Relaxed structures: Fm-3m Pt(111) on Fm-3m HfC(100)

5 cells of Pt(111) on 3 of HfC(100), with [1-21] along [001]; the film is strained by −0.1% and −3.9% in the plane and +2.9% along its normal. The learned potential PET-MAD placed the film on the substrate, for up to three pairs of terminations. DFT then relaxed up to 6 Å on each side of the interface, with the rest of the substrate held and the rest of the film rigid, and the same atoms of each slab alone.

The interface (C15Hf15Pt30), relaxed in r2SCAN+rVV10:
60
Lattice="3.2753 3.2753 0 -6.5507 3.2753 0 0 0 38.4" pbc="T T F"
C -1.639 1.635 7.543
C -4.915 4.91 7.543
C -1.639 4.91 7.543
Hf -0.001 0 7.623
Hf -3.276 3.275 7.623
Hf -0.001 3.275 7.623
C -3.277 3.273 9.827
C -0.002 3.273 9.827
C 3.273 3.273 9.827
Hf -1.637 1.639 9.882
Hf 1.638 1.639 9.882
Hf -1.637 4.914 9.882
Hf 0 0 12.159
C -1.638 1.638 12.159
C 1.638 1.638 12.159
Hf -3.275 3.275 12.159
Hf 0 3.275 12.159
C -1.638 4.913 12.159
C 0.001 0.002 14.43
Hf -1.647 1.649 14.479
Hf 1.639 1.64 14.458
C -3.261 3.265 14.478
C -0.011 3.289 14.478
Hf -1.628 4.903 14.479
Hf 0.004 0.005 16.655
C 1.635 1.638 16.656
C -1.619 1.632 16.777
Hf -3.291 3.29 16.807
Hf 0.013 3.262 16.81
C -1.647 4.934 16.779
Pt 1.684 1.685 18.733
Pt -1.069 1.12 18.858
Pt -2.151 5.482 18.862
Pt -2.922 2.972 19.468
Pt -0.299 3.634 19.48
Pt 2.739 2.767 21.108
Pt 0.162 2.064 21.518
Pt -4.517 3.457 21.498
Pt -2.45 1.45 21.696
Pt -1.854 4.116 21.678
Pt -5.962 3.858 23.79
Pt -3.362 4.553 23.85
Pt -1.33 2.569 23.912
Pt 1.289 3.197 23.861
Pt -0.707 5.21 23.916
Pt -0.874 1.035 26.174
Pt -2.839 3 26.174
Pt -0.219 3.655 26.174
Pt -4.804 4.965 26.174
Pt -2.184 5.62 26.174
Pt -2.402 1.47 28.492
Pt 0.218 2.125 28.492
Pt -4.368 3.435 28.492
Pt -1.747 4.09 28.492
Pt -3.713 6.056 28.492
Pt -1.313 2.562 30.852
Pt 1.307 3.217 30.852
Pt -5.899 3.872 30.852
Pt -3.279 4.527 30.852
Pt -0.658 5.182 30.852

The strained slab of Fm-3m Pt(111) alone (Pt30), relaxed in r2SCAN+rVV10:
30
Lattice="3.2753 3.2753 0 -6.5507 3.2753 0 0 0 25.6" pbc="T T F"
Pt -1.021 1.043 7.038
Pt 1.599 1.698 7.038
Pt -2.986 3.008 7.038
Pt -0.366 3.663 7.038
Pt -2.331 5.629 7.038
Pt -2.521 1.46 9.366
Pt 0.099 2.115 9.366
Pt 2.719 2.77 9.367
Pt -4.486 3.425 9.366
Pt -1.866 4.08 9.366
Pt 0.564 0.598 11.662
Pt -1.401 2.563 11.662
Pt 1.22 3.219 11.662
Pt -3.366 4.529 11.662
Pt -0.746 5.184 11.662
Pt -0.934 1.041 13.955
Pt 1.687 1.696 13.955
Pt -2.899 3.006 13.955
Pt -0.279 3.661 13.955
Pt -2.244 5.627 13.955
Pt -2.462 1.476 16.273
Pt 0.158 2.131 16.273
Pt 2.778 2.786 16.273
Pt -4.427 3.441 16.273
Pt -1.807 4.096 16.273
Pt 0.592 0.603 18.633
Pt -1.373 2.568 18.633
Pt 1.247 3.223 18.633
Pt -3.338 4.533 18.633
Pt -0.718 5.188 18.633
